Relaxed structures from a DFT study of Mo((CH3)3CN)2(N(CH3)2)2 adsorbed on Mo(110) precovered with 9.1 NH per nm²

They can include metastable forms and reference structures, such as a clean host or a free molecule. Learned potentials proposed many of the starting structures, and made any amorphous part.

A slab (C12H46Mo101N20), relaxed in rev-vdW-DF2 with the first 50 atoms held:
179
Lattice="13.6343 0 0 -4.5448 12.8545 0 0 0 32.5" pbc="T T F"
Mo 0 0 6
Mo 2.727 0 6
Mo 5.454 0 6
Mo 8.181 0 6
Mo 10.907 0 6
Mo -0.909 2.571 6
Mo 1.818 2.571 6
Mo 4.545 2.571 6
Mo 7.272 2.571 6
Mo 9.998 2.571 6
Mo -1.818 5.142 6
Mo 0.909 5.142 6
Mo 3.636 5.142 6
Mo 6.363 5.142 6
Mo 9.089 5.142 6
Mo -2.727 7.713 6
Mo 0 7.713 6
Mo 2.727 7.713 6
Mo 5.454 7.713 6
Mo 8.181 7.713 6
Mo -3.636 10.284 6
Mo -0.909 10.284 6
Mo 1.818 10.284 6
Mo 4.545 10.284 6
Mo 7.272 10.284 6
Mo 0.909 1.286 8.227
Mo 3.636 1.286 8.227
Mo 6.363 1.286 8.227
Mo 9.089 1.286 8.227
Mo 11.816 1.286 8.227
Mo 0 3.856 8.227
Mo 2.727 3.856 8.227
Mo 5.454 3.856 8.227
Mo 8.181 3.856 8.227
Mo 10.907 3.856 8.227
Mo -0.909 6.427 8.227
Mo 1.818 6.427 8.227
Mo 4.545 6.427 8.227
Mo 7.272 6.427 8.227
Mo 9.999 6.427 8.227
Mo -1.818 8.998 8.227
Mo 0.909 8.998 8.227
Mo 3.636 8.998 8.227
Mo 6.363 8.998 8.227
Mo 9.089 8.998 8.227
Mo -2.727 11.569 8.227
Mo 0 11.569 8.227
Mo 2.727 11.569 8.227
Mo 5.454 11.569 8.227
Mo 8.181 11.569 8.227
Mo 1.739 2.556 10.444
Mo 4.494 2.563 10.428
Mo -3.615 10.281 10.411
Mo 4.599 10.29 10.425
Mo 7.325 10.285 10.447
Mo -1.839 12.839 10.409
Mo 6.32 12.85 10.437
Mo 8.135 0 10.452
Mo 9.911 2.541 10.465
Mo 7.186 2.558 10.467
Mo 12.635 2.551 10.469
Mo -1.808 5.138 10.459
Mo 0.896 5.146 10.456
Mo 3.634 5.13 10.471
Mo 6.372 5.15 10.462
Mo 9.093 5.148 10.479
Mo -2.648 7.72 10.457
Mo 0.083 7.733 10.463
Mo 2.816 7.748 10.459
Mo 5.544 7.733 10.464
Mo 8.263 7.72 10.45
Mo -0.903 10.285 10.455
Mo 1.847 10.306 10.46
Mo 0.861 12.843 10.476
Mo 9.077 12.839 10.481
Mo 2.337 3.871 12.647
Mo -1.759 9.02 12.628
Mo 2.827 11.546 12.593
Mo 0.043 11.601 12.649
Mo 5.466 11.56 12.55
Mo 8.105 11.567 12.593
Mo 0.882 1.291 12.676
Mo 3.486 1.326 12.683
Mo 9.043 1.286 12.735
Mo 11.793 1.267 12.747
Mo -0.358 3.797 12.709
Mo 5.057 3.804 12.696
Mo 7.764 3.797 12.717
Mo 10.511 3.8 12.694
Mo 10.393 6.422 12.673
Mo -0.552 6.477 12.707
Mo 2.213 6.489 12.687
Mo 4.959 6.454 12.699
Mo 7.698 6.462 12.71
Mo 0.942 8.993 12.711
Mo 3.692 9.001 12.733
Mo 6.436 8.975 12.727
Mo 9.214 8.998 12.719
Mo -2.702 11.54 12.691
Mo 6.244 1.282 12.795
N 9.102 5.114 13.747
N 11.814 5.119 13.747
N 0.912 5.169 13.736
N 3.624 5.16 13.727
N 6.361 5.14 13.761
N 9.455 10.703 13.92
N 1.496 12.347 13.939
N 2.235 0.291 13.988
N 7.683 2.148 14.029
N -0.413 2.158 14.018
N 4.798 2.205 14.029
N 10.434 2.168 13.992
N -0.488 8.143 13.987
N 2.296 8.119 13.984
N 5.053 8.103 13.997
N 7.84 8.111 14.009
H 3.583 5.143 14.757
H 6.35 5.137 14.792
H 9.138 5.127 14.779
H 11.79 5.117 14.778
H 0.938 5.161 14.768
H 9.423 10.728 14.945
H 2.239 0.261 15.014
H -0.46 2.137 15.044
H 10.376 2.212 15.016
H 2.32 8.068 15.01
H 5.113 8.092 15.023
H -0.433 8.192 15.01
H 7.816 8.155 15.035
H 1.492 12.301 14.964
H 7.692 2.144 15.056
H 4.743 2.195 15.055
H -1.822 9.933 15.83
H 9.726 8.564 16.178
H -1.677 7.442 16.612
C -1.833 10.206 16.899
H -2.383 11.155 17.004
C 9.696 8.872 17.237
H -0.797 10.372 17.231
H 9.098 9.792 17.324
C -1.704 7.8 17.655
C -2.507 9.11 17.747
H 9.204 8.085 17.826
H -0.673 7.954 18.008
H -2.169 7.023 18.279
N -2.539 9.555 19.12
H -2.961 12.346 19.253
H 8.986 12.845 19.578
H 8.17 7.35 19.898
H 0.022 10.314 19.993
C -3.67 12.611 20.046
H 9.685 6.424 20.065
H 1.234 0.683 20.537
C 8.743 6.69 20.565
H 8.161 5.77 20.733
Mo -2.838 9.806 20.84
N -3.8 11.526 21.004
C 0.177 10.182 21.07
H 0.935 9.387 21.223
H 0.601 11.12 21.479
H 7.875 12.043 21.621
N 9.813 8.592 21.672
N -1.07 9.832 21.726
C 9.03 7.402 21.896
H 7.151 8.504 21.912
C 8.876 11.835 22.05
H 10.783 6.196 22.369
C 7.708 7.817 22.565
H -4.451 12.735 22.618
C 9.823 6.47 22.831
H 7.081 6.934 22.764
H 8.786 10.999 22.753
H 9.254 5.55 23.034
C -0.887 9.556 23.14
H -0.143 8.749 23.292
H 7.905 8.328 23.519
H -1.834 9.245 23.599
H -0.517 10.45 23.68
H 10.03 6.972 23.786
